Relaxed point defects in PdZnTi6 (Pmna)

Each is one defect in a periodic cell, named by the atoms that it adds and removes. Nearby atoms may have rearranged, and its site needn't be the most stable one. Unless it was free, the lattice is the bulk crystal's, which may come from another functional.

One Zn vacancy (Pd8Ti48Zn7), relaxed in r2SCAN+rVV10:
63
Lattice="-10.0658 0 0 5.0329 7.0984 7.1172 -5.0329 7.0984 -7.1172" pbc="T T T"
Ti -12.582 6.21 -6.219
Ti -7.549 6.213 -6.201
Ti -11.318 8.826 -5.309
Ti -8.816 8.85 -5.342
Ti -6.282 8.85 -5.342
Ti -3.781 8.826 -5.309
Ti -10.066 6.203 -4.468
Ti -5.032 6.203 -4.468
Ti -12.582 4.44 -4.426
Ti -7.549 4.419 -4.429
Pd -7.549 7.107 -3.568
Zn -10.064 10.647 -3.554
Zn -5.035 10.647 -3.554
Pd -2.516 7.09 -3.549
Ti -2.516 2.674 -2.682
Ti -7.549 9.757 -2.691
Ti -2.516 9.778 -2.688
Ti -10.065 7.994 -2.649
Ti -5.033 7.994 -2.649
Ti -11.315 5.347 -1.775
Ti -3.783 5.347 -1.775
Ti -8.814 5.371 -1.809
Ti -6.285 5.371 -1.809
Ti -10.078 2.668 -0.879
Ti -5.02 2.668 -0.879
Ti -7.549 7.987 -0.898
Ti -2.516 7.984 -0.916
Ti -10.065 9.764 -0.869
Ti -5.033 9.764 -0.869
Pd -10.064 0.007 0.001
Pd -5.035 0.007 0.001
Zn -2.516 3.549 0
Pd -10.063 7.091 -0.001
Pd -5.035 7.091 -0.001
Zn -7.549 10.648 0
Zn -2.516 10.648 0
Ti -5.02 4.43 0.879
Ti -0.013 4.43 0.879
Ti -7.549 6.221 0.924
Ti -2.516 6.198 0.905
Ti -5.033 11.532 0.869
Ti 0.001 11.532 0.869
Ti -6.292 8.844 1.785
Ti -3.777 8.838 1.774
Ti -1.256 8.838 1.774
Ti 1.259 8.844 1.785
Ti -5.025 6.196 2.642
Ti -0.008 6.196 2.642
Ti -7.549 4.441 2.715
Ti -2.516 4.424 2.682
Pd -2.516 7.094 3.551
Pd 2.516 7.103 3.566
Zn -5.035 10.649 3.554
Zn 0.002 10.649 3.554
Ti -2.516 9.757 4.402
Ti -5.041 8.001 4.474
Ti 0.008 8.001 4.474
Ti -3.774 5.353 5.332
Ti -1.259 5.353 5.332
Ti 1.256 5.359 5.343
Ti 3.777 5.359 5.343
Ti -2.516 7.976 6.193
Ti 2.516 7.999 6.212
